Relaxed crystal structures

CsF (Fm-3m), relaxed in r2SCAN+rVV10:
{"group": "Fm-3m", "cell": {"a": 5.949}, "sites": [["Cs", "4a", 0, 0, 0], ["F", "4b", 0.5, 0.5, 0.5]]}
